Relaxed surfaces of RbTlCa6Nb16O32 (P1)

Miller indices refer to the conventional cell with roughly a = 24.8 Å, b = 5.9 Å, c = 5.1 Å, alpha = 90.0°, beta = 91.4°, gamma = 93.4°. A slab's termination, or an adsorbate's site, needn't be the most stable one. Unless it was free, the lattice is the bulk crystal's, which may come from another functional.

A (12-1) slab (30 Ca, 80 Nb, 160 O, 5 Rb and 5 Tl atoms), relaxed in r2SCAN with the first 112 atoms held:
280
Lattice="11.7774 0 0 3.0918 24.9624 0 0 0 28.7906" pbc="T T F"
O 9.918 5.143 12.049
O 4.025 5.085 12.09
O 6.958 5.088 12.109
O 1.043 5.153 12.12
Ca 8.315 0.835 12.172
O 2.653 11.009 12.206
O 5.595 11.03 12.191
O 8.546 11.009 12.187
O 11.495 11.007 12.188
Nb 4.179 16.862 12.232
Nb 7.115 16.854 12.247
Nb 10.033 16.862 12.236
Nb 12.995 16.861 12.214
O 9.919 2.503 12.418
O 4.025 2.574 12.439
Ca 2.916 19.852 12.402
O 1.044 2.514 12.491
O 6.956 2.577 12.462
O 11.512 8.472 12.511
O 5.6 8.558 12.527
O 2.638 8.487 12.583
O 8.537 8.551 12.55
Tl 3.899 13.343 12.575
Ca 11.409 19.935 12.989
Nb 2.542 3.946 13.095
Nb 5.501 3.95 13.114
Nb 11.362 3.949 13.118
Nb 8.441 3.951 13.121
Nb 4.297 22.953 13.153
Nb 7.217 22.952 13.15
Nb 10.158 22.953 13.156
Nb 13.116 22.956 13.176
Ca 4.248 6.968 13.282
Rb 11.679 13.556 13.628
O 7.122 18.345 13.724
O 10.058 18.345 13.749
O 13.021 18.421 13.689
O 4.147 18.43 13.761
O 8.703 24.325 13.808
O 11.633 24.329 13.832
O 14.615 24.389 13.78
Ca 0.966 7.048 13.867
O 5.739 24.399 13.853
Nb 5.624 10.045 14.036
Nb 8.545 10.046 14.025
Nb 11.481 10.037 14.043
Ca 4.252 1.105 14.099
Nb 2.662 10.04 14.063
O 4.161 15.895 14.084
O 7.115 15.88 14.089
O 10.061 15.873 14.081
O 13.012 15.908 14.069
O 2.838 21.749 14.15
O 5.741 21.759 14.222
O 8.701 21.815 14.161
O 11.633 21.817 14.181
O 8.45 5.438 14.61
O 11.384 5.44 14.629
O 2.566 5.496 14.568
O 5.468 5.506 14.64
Ca 0.963 1.188 14.692
O 4.144 11.36 14.708
O 7.078 11.362 14.726
O 10.021 11.383 14.711
O 12.971 11.362 14.707
Nb 5.643 17.214 14.733
Nb 2.681 17.214 14.755
Nb 8.605 17.214 14.752
Nb 11.541 17.207 14.766
O 2.567 2.856 14.938
Ca 7.341 20.205 14.922
O 5.469 2.866 15.011
O 8.451 2.927 14.958
O 11.381 2.93 14.982
O 4.161 8.825 15.031
O 10.026 8.911 15.047
O 7.063 8.839 15.102
O 1.185 8.904 15.07
Tl 8.325 13.696 15.095
Ca 4.057 20.287 15.509
Nb 1.09 4.303 15.64
Nb 4.01 4.302 15.638
Nb 6.968 4.299 15.615
Nb 9.926 4.303 15.634
Nb 5.765 23.309 15.695
Nb 8.722 23.306 15.672
Nb 11.643 23.304 15.67
Nb 14.583 23.305 15.676
Ca 8.674 7.321 15.801
Rb 4.327 13.909 16.147
O 11.548 18.698 16.244
O 5.669 18.774 16.209
O 2.706 18.698 16.268
O 8.573 18.783 16.28
O 7.263 24.741 16.3
O 13.128 24.678 16.328
Ca 5.392 7.401 16.387
O 4.281 24.681 16.352
O 10.165 24.752 16.372
Nb 12.97 10.399 16.544
Ca 8.678 1.457 16.618
Nb 4.129 10.39 16.563
Nb 7.088 10.393 16.583
Nb 10.05 10.398 16.556
O 2.709 16.226 16.6
O 8.587 16.248 16.603
O 11.54 16.233 16.609
O 5.66 16.261 16.589
O 7.264 22.102 16.67
O 10.166 22.112 16.742
O 4.282 22.17 16.701
O 13.126 22.167 16.681
Ca 2.711 19.11 8.246
Nb 7.215 22.35 8.21
Nb 4.291 22.354 8.215
Nb 10.106 22.36 8.199
Nb 13.049 22.374 8.206
Rb 2.835 13.015 8.388
O 14.558 23.643 8.742
O 4.119 17.607 8.811
O 13.052 17.622 8.804
O 10.078 17.654 8.803
O 5.752 23.706 8.796
O 11.57 23.734 8.76
O 8.638 23.823 8.791
O 7.081 17.688 8.909
O 11.625 21.153 9.02
Ca 4.051 6.183 9.06
Nb 2.602 9.358 9.088
Nb 5.633 9.384 9.094
Nb 8.547 9.365 9.087
Nb 11.47 9.372 9.077
O 10.077 15.225 9.122
O 7.117 15.255 9.139
O 5.715 21.143 9.051
O 8.656 21.072 9.119
O 2.774 21.164 9.106
O 12.97 15.147 9.155
O 4.16 15.157 9.154
Ca 7.095 0.557 9.264
O 4.106 10.678 9.511
O 7.081 10.688 9.62
O 10.003 10.674 9.622
O 12.953 10.703 9.585
Nb 5.602 16.451 9.632
Nb 8.594 16.481 9.6
Nb 11.556 16.515 9.639
Ca 3.778 0.538 9.699
O 5.449 4.676 9.668
O 11.382 4.749 9.721
O 2.588 4.754 9.716
Nb 2.691 16.402 9.716
O 8.386 4.721 9.762
O 1.18 8.17 9.912
O 7.05 8.177 9.922
Ca 10.242 19.495 9.923
O 5.483 2.095 9.956
O 11.392 2.296 10.028
O 9.987 8.117 9.975
O 4.13 8.211 9.983
O 8.374 2.134 10.128
O 2.531 2.251 10.051
Tl 11.253 13.28 10.053
Ca 6.898 19.498 10.219
Nb 1.072 3.611 10.562
Nb 4.008 3.553 10.617
Nb 6.942 3.577 10.6
Nb 9.907 3.586 10.555
Nb 8.677 22.623 10.648
Nb 11.65 22.638 10.643
Nb 14.56 22.627 10.62
Nb 5.718 22.613 10.663
Ca 11.571 6.588 10.832
Rb 7.256 13.203 10.893
Ca 8.248 6.595 11.1
O 2.703 17.977 11.186
O 5.638 17.955 11.207
O 8.587 18.045 11.152
O 11.501 18.08 11.238
O 4.28 23.973 11.302
O 7.2 23.97 11.315
O 10.175 24.038 11.263
O 13.079 24.048 11.342
Ca 11.608 0.785 11.543
Nb 4.124 9.705 11.519
Nb 7.065 9.698 11.549
Nb 10.011 9.69 11.549
Nb 12.971 9.704 11.546
O 5.662 15.532 11.532
O 8.58 15.581 11.486
O 11.505 15.564 11.522
O 2.687 15.518 11.587
O 10.192 21.427 11.603
O 4.26 21.474 11.628
O 7.206 21.47 11.607
O 13.083 21.425 11.68
O 7.001 5.831 17.111
Ca 5.383 1.509 17.249
O 1.099 5.789 17.184
O 4.047 5.783 17.161
O 9.89 5.831 17.187
O 5.617 11.719 17.202
Nb 13.018 17.536 17.243
Nb 7.113 17.558 17.246
Nb 10.079 17.567 17.241
O 2.635 11.72 17.276
O 8.574 11.695 17.261
O 11.529 11.682 17.31
Nb 4.183 17.541 17.272
O 7.004 3.207 17.449
O 9.909 3.218 17.528
O 1.106 3.289 17.477
O 4.025 3.284 17.49
O 8.583 9.18 17.55
O 11.503 9.224 17.649
O 2.659 9.308 17.601
O 5.599 9.265 17.606
Ca 11.843 20.653 17.698
Tl 12.847 13.926 17.98
Ca 8.501 20.66 17.97
Nb 2.587 4.648 18.128
Nb 8.433 4.618 18.148
Nb 11.406 4.636 18.143
Nb 5.523 4.63 18.171
Nb 7.237 23.644 18.228
Nb 4.3 23.704 18.174
Nb 10.179 23.667 18.235
Nb 13.143 23.677 18.19
Ca 1.393 7.767 18.589
Rb 8.786 14.208 18.64
O 2.685 0.043 18.74
O 8.619 0.158 18.663
O 11.511 0.197 18.836
O 10.101 19.14 18.819
O 8.694 24.958 18.763
Ca 9.823 7.764 18.869
O 4.186 19 18.859
O 7.114 19.066 18.905
O 13.043 19.056 18.88
O 11.699 22.532 19.028
Ca 1.438 1.757 19.093
Nb 5.627 10.838 19.058
Nb 8.527 10.772 19.14
O 5.723 22.5 19.071
O 8.702 22.505 19.069
O 2.86 22.575 19.12
Nb 2.726 10.812 19.174
Nb 11.437 10.799 19.202
O 7.171 16.527 19.165
O 12.989 16.543 19.179
O 10.082 16.578 19.164
O 4.194 16.534 19.253
Ca 9.897 1.737 19.526
O 12.981 12.04 19.611
O 7.064 12.135 19.641
O 2.589 6.121 19.74
O 5.532 6.096 19.684
O 11.424 6.192 19.672
O 10.02 12.035 19.681
O 4.167 12.15 19.66
Nb 2.672 17.818 19.697
Nb 5.714 17.815 19.704
Nb 8.621 17.879 19.72
Nb 11.535 17.881 19.707
Ca 4.265 21.061 19.701
O 8.455 6.104 19.772
O 1.235 9.61 19.871
O 11.445 3.436 19.999
O 8.513 3.523 20.031
O 2.553 3.556 19.995
O 5.523 3.617 20.049
O 7.042 9.635 19.973
O 9.995 9.602 19.985
O 4.191 9.676 20.013
Ca 5.606 8.152 20.543
Nb 1.089 4.911 20.58
Nb 4.013 4.908 20.576
Nb 7.032 4.884 20.585
Nb 9.976 4.899 20.591
Tl 5.46 13.879 20.605

A (02-1) slab (30 Ca, 80 Nb, 160 O, 5 Rb and 5 Tl atoms), relaxed in r2SCAN with the first 113 atoms held:
280
Lattice="11.7774 0 0 -1.3339 24.7384 0 0 0 29.6578" pbc="T T F"
Ca 8.315 0.223 12.352
Nb 1.198 9.101 12.602
Nb 4.119 9.104 12.591
Nb 7.055 9.093 12.608
Nb 10.014 9.094 12.628
Rb 7.253 12.636 12.553
Ca 6.983 19.046 12.568
O 1.043 4.524 12.74
O 4.025 4.459 12.703
O 6.958 4.46 12.723
O 9.918 4.521 12.668
O 1.044 1.86 12.84
O 4.025 1.926 12.794
O 6.956 1.927 12.818
O 9.919 1.858 12.767
Nb -0.129 22.032 13.038
Nb 2.791 22.031 13.035
Nb 5.732 22.031 13.041
O 2.696 17.39 13.137
O 8.595 17.469 13.11
Nb 8.691 22.033 13.061
O -0.264 14.916 13.245
O 2.689 14.9 13.249
O 5.635 14.894 13.24
O 8.586 14.93 13.232
O 5.632 17.387 13.161
O -0.278 17.47 13.182
O -0.282 10.341 13.404
O 2.653 10.341 13.422
O 8.546 10.343 13.403
O 5.595 10.363 13.409
O -0.265 7.786 13.467
O 2.638 7.793 13.54
O 5.6 7.87 13.492
O 8.537 7.861 13.514
Nb 2.542 3.224 13.587
Nb 5.501 3.226 13.607
Nb 8.441 3.226 13.613
Nb 11.362 3.225 13.61
O 4.277 23.33 13.83
O 10.189 23.396 13.808
O 10.19 20.733 13.908
O 4.275 20.797 13.925
O 7.208 20.797 13.945
O 7.207 23.331 13.854
O 1.314 23.399 13.881
Tl 3.899 12.625 14.027
Nb 1.217 16.162 14.025
Nb 4.179 16.16 14.044
Nb 10.033 16.16 14.047
O 1.315 20.735 13.98
Ca 4.248 6.211 14.08
Nb 7.115 16.151 14.058
Ca 4.252 0.295 14.296
Ca 2.916 19.118 14.517
Ca 0.966 6.231 14.671
Ca 0.963 0.317 14.895
Nb 5.624 9.195 15.145
Nb 8.545 9.198 15.133
Rb -0.099 12.73 15.096
Ca -0.368 19.14 15.11
O 2.566 4.615 15.21
O 8.45 4.553 15.246
Nb -0.296 9.187 15.15
Nb 2.662 9.188 15.17
O 2.567 1.952 15.309
O 8.451 2.02 15.337
O 5.468 4.618 15.283
O 11.384 4.554 15.265
O 5.469 1.955 15.383
O 11.381 2.021 15.361
Nb 1.339 22.127 15.603
Nb 4.297 22.126 15.58
Nb 7.217 22.125 15.578
Nb 10.158 22.125 15.584
O 7.122 17.484 15.68
O 10.058 17.481 15.704
O 1.243 17.563 15.652
O 4.147 17.564 15.724
O 1.234 15.024 15.774
O 4.161 15.01 15.787
O 7.115 14.994 15.791
O 10.061 14.988 15.782
O 1.194 10.437 15.946
O 4.144 10.435 15.946
O 4.161 7.88 16.009
O 10.026 7.964 16.034
O 7.078 10.435 15.964
O 10.021 10.457 15.952
Nb 6.968 3.318 16.13
Nb 9.926 3.32 16.149
O 7.063 7.887 16.082
O 1.185 7.955 16.056
Nb 1.09 3.32 16.156
Nb 4.01 3.319 16.153
O -0.144 23.425 16.396
O 8.703 23.424 16.372
O 2.837 23.49 16.35
O 5.739 23.493 16.424
O 2.838 20.827 16.45
O 5.741 20.83 16.523
O -0.144 20.892 16.488
O 8.701 20.891 16.468
Ca 8.674 6.306 16.623
Tl 8.325 12.719 16.569
Nb -0.237 16.246 16.6
Nb 2.681 16.254 16.59
Nb 5.643 16.256 16.568
Nb 8.605 16.254 16.587
Ca 8.678 0.389 16.838
Ca 7.341 19.212 17.06
Ca 5.392 6.326 17.214
Ca 5.389 0.412 17.437
Nb -0.173 21.831 8.092
Nb 2.794 21.833 8.076
Nb 5.671 21.841 8.064
Nb 8.661 21.84 8.084
O 1.323 23.149 8.749
O 10.132 23.102 8.728
O 7.149 23.166 8.717
O 7.149 20.574 8.817
O 10.126 20.624 8.827
O 4.218 23.272 8.76
O 4.224 20.465 8.872
O 1.328 20.571 8.856
Ca 7.11 0.191 9.424
Ca 5.787 18.856 9.648
Ca 3.761 0.153 9.821
Ca 4.054 5.842 9.805
Rb 2.875 12.742 9.961
Nb -0.311 9.026 10.129
Nb 2.606 9.01 10.132
Nb 5.633 9.041 10.145
Nb 8.546 9.025 10.144
Ca 2.447 18.915 10.08
O 5.45 4.276 10.244
O 5.481 1.672 10.269
O 8.384 4.321 10.346
O 2.59 4.353 10.302
O 11.382 4.358 10.312
O 8.37 1.702 10.448
O 2.531 1.825 10.389
O 11.391 1.886 10.367
Nb 1.291 21.929 10.523
Nb 4.254 21.936 10.521
Nb 7.222 21.937 10.503
Nb 10.134 21.931 10.495
O 4.165 17.445 10.611
O 4.105 10.28 10.707
O 10.054 17.234 10.713
O 1.228 17.271 10.723
O 1.181 7.743 10.832
O 7.049 7.751 10.845
O 1.179 10.296 10.768
O 7.077 10.288 10.816
O 10.007 10.271 10.814
O 1.219 14.783 10.844
O 4.152 14.911 10.761
O 7.078 14.939 10.81
O 7.034 17.455 10.796
O 9.986 7.687 10.901
O 4.13 7.777 10.907
O 10.048 14.797 10.867
Nb 1.072 3.139 11.033
Nb 9.906 3.117 11.023
Nb 4.008 3.066 11.079
Nb 6.941 3.094 11.064
O -0.149 23.222 11.29
O 2.779 23.222 11.298
O 5.752 23.29 11.255
O 8.653 23.288 11.338
Nb 8.595 16.037 11.435
O 5.753 20.65 11.355
O -0.154 20.705 11.392
O 2.783 20.712 11.398
O 8.652 20.656 11.438
Tl -0.516 12.772 11.539
Nb -0.231 16.046 11.459
Nb 2.679 16.049 11.49
Nb 5.596 16.07 11.46
Ca -0.207 6.079 11.601
Ca 11.611 0.225 11.713
Ca 8.248 6.058 11.863
Ca 10.259 18.992 11.953
Nb 1.188 9.273 17.642
Nb 4.113 9.279 17.703
Nb 7.091 9.275 17.714
Nb 10.05 9.274 17.7
Rb 4.265 12.822 17.697
Ca 4.048 19.249 17.651
O 7.007 2.042 17.842
O 1.098 4.639 17.844
O 4.046 4.636 17.821
O 7.001 4.689 17.775
O 9.909 2.039 17.92
O 1.105 2.119 17.875
O 4.022 2.117 17.891
O 9.889 4.679 17.852
Nb -0.118 22.216 18.12
Nb 2.817 22.222 18.145
Nb 8.731 22.218 18.108
O -0.212 17.59 18.232
O 5.67 17.668 18.196
Nb 5.742 22.222 18.161
O 2.695 17.575 18.261
O 8.59 17.696 18.272
O -0.251 15.111 18.369
O 2.729 15.095 18.36
O 5.668 15.137 18.358
O 8.591 15.139 18.377
O 2.611 10.522 18.536
O 5.609 10.535 18.458
O 8.575 10.507 18.518
O 8.579 7.969 18.557
O 2.646 8.092 18.613
O 5.592 8.054 18.62
O -0.235 10.473 18.563
Nb 2.585 3.405 18.665
Nb 5.522 3.385 18.707
Nb 8.433 3.374 18.683
Nb 11.405 3.392 18.679
O -0.275 7.994 18.652
O 1.334 23.497 18.785
O 4.288 23.483 18.794
O 7.3 23.587 18.763
O 7.302 20.914 18.87
O 1.339 20.997 18.878
O 4.288 21.017 18.887
O 10.174 23.589 18.936
O 10.183 20.915 19.04
Nb 1.25 16.332 19.119
Nb 4.193 16.363 19.132
Nb 7.117 16.399 19.123
Nb 10.079 16.39 19.11
Ca 1.427 0.427 19.313
Ca 1.387 6.459 19.451
Tl 1.03 12.651 19.525
Ca 0.121 19.361 19.541
Ca 9.898 0.371 19.75
Ca 9.817 6.43 19.731
Ca 8.571 19.452 19.95
Nb 5.624 9.478 20.215
Rb 8.766 12.92 20.218
Nb 2.728 9.436 20.335
Nb 8.522 9.406 20.29
O 11.446 1.996 20.397
O 2.55 2.119 20.403
O 8.512 2.084 20.44
O 2.587 4.7 20.422
O 5.53 4.683 20.363
O 11.422 4.78 20.362
Nb -0.357 9.419 20.361
O 5.522 2.179 20.466
O 8.454 4.682 20.452
O 1.23 17.763 20.809
O 7.178 17.817 20.835
O 10.116 17.885 20.794
O 1.232 8.173 20.897
O 1.2 10.613 20.89
O 4.156 10.727 20.95
O 7.06 10.72 20.926
O 4.188 17.71 20.851
O 7.039 8.19 21.007
O 9.991 8.154 21.024
O 10.024 10.616 20.959
O 1.234 15.256 21.021
O 7.164 15.276 20.994
O 10.077 15.283 20.967
Nb 1.087 3.407 21.13
Nb 4.011 3.406 21.126
Nb 7.031 3.383 21.135
Nb 9.977 3.395 21.141
O 4.184 8.224 21.056
O 4.216 15.247 21.061
Ca 5.605 6.651 21.405
Nb -0.242 16.544 21.583
Nb 2.719 16.525 21.563
Nb 5.692 16.554 21.568
Nb 8.633 16.568 21.601
Tl 5.451 12.353 22.059

A (-221) slab (30 Ca, 80 Nb, 160 O, 5 Rb and 5 Tl atoms), relaxed in r2SCAN with the first 112 atoms held:
280
Lattice="11.7764 0 0 2.8046 24.9645 0 0 0 28.7848" pbc="T T F"
O 1.147 4.261 12.042
O 4.106 4.206 12.103
O 7.039 4.203 12.083
O 10.021 4.271 12.114
O 2.517 10.146 12.169
O 5.464 10.128 12.18
O 8.405 10.126 12.185
O 11.338 10.123 12.168
Nb 3.973 15.979 12.219
Nb 6.927 15.986 12.244
Nb 12.784 15.973 12.238
Ca 5.554 24.918 12.168
Nb 9.847 15.984 12.25
O 1.145 1.622 12.413
O 7.039 1.692 12.434
Ca 2.267 18.973 12.403
O 10.02 1.632 12.486
O 4.108 1.695 12.458
O 11.326 7.594 12.498
O 2.523 7.677 12.525
O 5.452 7.665 12.509
O 8.424 7.6 12.571
Tl 10.116 12.463 12.577
Ca 5.553 19.055 12.989
Nb 2.623 3.069 13.115
Nb 5.563 3.068 13.109
Nb 8.522 3.065 13.09
Nb 11.479 3.068 13.113
Nb 9.743 22.072 13.148
Nb 3.844 22.077 13.174
Nb 6.803 22.073 13.154
Nb 12.663 22.074 13.151
Ca 6.814 6.085 13.276
Rb 2.35 12.68 13.651
O 3.941 17.541 13.694
O 9.839 17.464 13.735
O 6.911 17.471 13.754
O 12.815 17.552 13.764
O 5.327 23.45 13.829
O 8.258 23.446 13.806
O 11.221 23.52 13.85
O 14.123 23.51 13.777
Ca 10.099 6.169 13.859
Nb 2.515 9.154 14.013
Nb 5.435 9.154 14.016
Nb 8.392 9.166 14.042
Nb 11.358 9.167 14.027
Ca 6.812 0.224 14.095
O 3.961 15.015 14.077
O 6.898 15 14.085
O 9.849 14.996 14.092
O 12.796 15.033 14.096
O 2.345 20.871 14.149
O 5.327 20.939 14.18
O 8.26 20.936 14.16
O 11.219 20.881 14.221
O 2.613 4.557 14.603
O 5.595 4.625 14.634
O 8.498 4.616 14.562
O 11.457 4.56 14.623
Ca 10.1 0.307 14.688
O 3.979 10.48 14.704
O 6.913 10.477 14.687
O 9.868 10.501 14.688
O 12.815 10.482 14.7
Nb 11.324 16.334 14.739
Nb 2.502 16.34 14.764
Nb 5.421 16.338 14.77
Nb 8.358 16.327 14.757
O 8.496 1.976 14.933
Ca 9.618 19.327 14.923
O 2.613 2.046 14.954
O 5.594 1.986 15.006
O 11.459 2.05 14.977
O 6.9 7.948 15.018
O 1.027 8.019 15.029
O 9.874 8.031 15.045
O 3.998 7.954 15.09
Tl 5.69 12.817 15.096
Ca 12.904 19.409 15.509
Nb 1.137 3.423 15.629
Nb 4.096 3.419 15.609
Nb 7.054 3.422 15.632
Nb 9.973 3.424 15.635
Nb 5.318 22.427 15.668
Nb 8.238 22.428 15.67
Nb 11.195 22.431 15.693
Nb 14.154 22.428 15.674
Ca 2.389 6.44 15.795
Rb 9.7 13.034 16.171
O 11.292 17.896 16.213
O 2.485 17.825 16.274
O 5.413 17.818 16.255
O 8.39 17.906 16.283
O 3.832 23.8 16.325
O 12.678 23.804 16.349
O 9.697 23.864 16.297
Ca 5.674 6.523 16.378
O 6.795 23.874 16.37
Nb 6.932 9.521 16.547
Nb 9.866 9.508 16.533
Nb 12.785 9.508 16.535
Ca 2.386 0.578 16.615
Nb 3.966 9.52 16.562
O 5.424 15.35 16.612
O 2.473 15.355 16.605
O 8.37 15.387 16.616
O 11.312 15.37 16.597
O 6.794 21.235 16.741
O 9.696 21.225 16.669
O 3.834 21.29 16.68
O 12.678 21.293 16.7
Ca 2.494 18.244 8.192
Nb 3.911 21.49 8.203
Nb 6.853 21.477 8.197
Nb 9.743 21.465 8.209
Nb 12.666 21.465 8.213
Rb 11.147 12.15 8.447
O 14.177 22.756 8.736
O 3.93 16.777 8.816
O 6.891 16.762 8.824
O 12.841 16.762 8.804
O 11.207 22.82 8.793
O 5.39 22.851 8.758
O 8.322 22.939 8.789
O 9.883 16.793 8.902
Ca 7.024 5.296 9.048
O 5.334 20.273 9.016
Nb 2.508 8.48 9.067
Nb 5.422 8.509 9.077
Nb 8.46 8.513 9.072
Nb 11.369 8.469 9.059
O 3.963 14.31 9.147
O 12.807 14.284 9.138
O 6.908 14.354 9.137
O 8.301 20.187 9.118
O 2.41 20.277 9.106
O 11.242 20.258 9.051
O 9.873 14.346 9.156
Ca 6.774 24.637 9.262
O 6.947 9.792 9.53
O 3.979 9.816 9.586
O 9.911 9.821 9.596
O 12.81 9.806 9.576
Nb 5.411 15.589 9.633
Nb 8.377 15.576 9.607
O 5.618 3.794 9.661
O 8.479 3.868 9.71
O 11.459 3.866 9.715
Nb 2.491 15.583 9.707
Nb 11.366 15.6 9.654
Ca 10.091 24.618 9.695
O 2.679 3.839 9.756
O 4.009 7.305 9.91
O 6.937 7.333 9.94
O 9.863 7.285 9.888
Ca 6.702 18.605 9.917
O 5.582 1.212 9.951
O 8.533 1.366 10.047
O 11.451 1.413 10.023
O 1.077 7.231 9.969
Tl 2.726 12.36 10.05
O 2.691 1.251 10.124
Ca 10.054 18.615 10.212
Nb 1.159 2.704 10.55
Nb 4.123 2.695 10.594
Nb 7.057 2.67 10.612
Nb 9.993 2.727 10.557
Nb 8.282 21.74 10.647
Nb 14.176 21.744 10.617
Nb 5.31 21.757 10.642
Nb 11.241 21.73 10.662
Ca 11.262 5.707 10.822
Rb 6.757 12.315 10.894
Ca 2.818 5.717 11.092
O 2.482 17.1 11.205
O 11.329 17.089 11.219
O 5.467 17.2 11.249
O 8.375 17.154 11.153
O 9.76 23.088 11.312
O 12.679 23.091 11.298
O 3.88 23.167 11.339
O 6.785 23.158 11.261
Nb 1.05 8.816 11.529
Nb 3.995 8.836 11.532
Nb 6.936 8.805 11.507
Nb 9.861 8.808 11.526
O 5.456 14.704 11.521
O 8.383 14.685 11.501
O 11.308 14.66 11.543
Ca 14.036 24.866 11.539
O 2.499 14.635 11.574
O 6.767 20.546 11.603
O 9.753 20.588 11.606
O 12.7 20.593 11.628
O 3.878 20.545 11.679
O 4.064 4.952 17.104
Ca 5.68 0.63 17.245
O 7.016 4.902 17.155
O 9.964 4.909 17.177
O 1.174 4.951 17.181
O 8.402 10.821 17.235
O 5.441 10.863 17.204
Nb 3.939 16.661 17.248
Nb 6.89 16.689 17.249
O 2.469 10.802 17.262
O 11.34 10.811 17.282
Nb 9.85 16.682 17.256
Nb 12.779 16.665 17.272
O 4.06 2.329 17.444
O 1.156 2.339 17.523
O 7.038 2.404 17.485
O 9.957 2.409 17.472
O 2.468 8.306 17.536
O 11.35 8.338 17.633
O 5.453 8.402 17.58
O 8.383 8.386 17.556
Ca 5.125 19.779 17.693
Tl 12.963 13.044 17.996
Ca 8.469 19.779 17.98
Nb 2.631 3.74 18.142
Nb 8.476 3.767 18.121
Nb 11.435 3.758 18.137
Nb 5.541 3.751 18.165
Nb 3.817 22.8 18.188
Nb 6.781 22.791 18.233
Nb 9.723 22.768 18.225
Nb 12.66 22.826 18.172
Ca 9.671 6.876 18.571
Rb 5.292 13.345 18.657
O 11.184 24.129 18.737
O 5.249 24.244 18.659
O 6.871 18.256 18.825
O 8.265 24.083 18.76
O 14.135 24.283 18.832
Ca 1.245 6.904 18.878
O 12.766 18.129 18.87
O 3.923 18.192 18.871
O 9.842 18.178 18.92
O 5.261 21.656 19.027
Ca 9.626 0.878 19.087
Nb 5.45 9.942 19.069
Nb 8.353 9.872 19.101
O 8.258 21.629 19.068
O 11.235 21.624 19.07
O 14.098 21.7 19.12
Nb 2.559 9.925 19.155
Nb 11.319 9.914 19.168
O 9.803 15.641 19.15
O 3.964 15.677 19.189
O 6.873 15.676 19.166
O 12.783 15.682 19.295
Ca 1.167 0.859 19.522
O 3.967 11.181 19.643
O 6.957 11.232 19.645
O 12.801 11.178 19.612
O 5.532 5.217 19.676
O 8.475 5.24 19.732
O 11.418 5.315 19.665
O 9.829 11.185 19.653
Nb 11.241 16.925 19.708
Nb 2.525 16.969 19.705
Nb 5.43 17.017 19.716
Nb 8.337 16.971 19.722
Ca 12.691 20.189 19.711
O 2.608 5.226 19.768
O 9.839 8.711 19.893
O 2.551 2.646 20.025
O 11.396 2.558 19.994
O 5.541 2.739 20.046
O 8.511 2.677 19.99
O 4.016 8.718 19.951
O 6.874 8.745 19.963
O 1.046 8.767 19.951
Nb 1.088 4.021 20.585
Nb 4.031 4.006 20.58
Nb 7.051 4.03 20.57
Nb 9.975 4.033 20.574
Ca 5.455 7.257 20.565
Tl 8.57 12.957 20.566
